Relaxed surfaces of BiY2O2 (P-3m1)

Miller indices refer to the conventional cell with roughly a = 3.9 Å, c = 7.5 Å. A slab's termination, or an adsorbate's site, needn't be the most stable one. Unless it was free, the lattice is the bulk crystal's, which may come from another functional.

A (01-12) slab (6 Bi, 12 O and 12 Y atoms), relaxed in r2SCAN with the first 10 atoms held:
30
Lattice="3.8033 0 0 0 10.2011 0 0 0 29.3776" pbc="T T F"
Y 1.902 6.843 12.68
O 0 7.979 13.157
Bi 0 4.254 13.431
O 0 0.529 13.706
Y 1.902 1.665 14.183
Y 0 8.97 15.195
O 1.902 10.106 15.672
Bi 1.902 6.381 15.946
O 1.902 2.656 16.221
Y 0 3.792 16.698
Bi 0 10.056 7.968
Y 1.902 2.411 8.114
O 0 3.519 8.272
O 0 6.65 8.846
Y 1.902 7.654 9.139
Y 0 4.865 10.041
O 1.902 5.881 10.693
Bi 1.902 2.297 11.162
O 1.902 8.659 11.19
Y 0 9.755 11.624
Y 1.902 0.88 17.753
O 0 1.976 18.188
Bi 0 8.338 18.215
O 0 4.754 18.684
Y 1.902 5.77 19.337
Y 0 2.981 20.239
O 1.902 3.985 20.531
O 1.902 7.116 21.106
Y 0 8.224 21.263
Bi 1.902 0.579 21.41
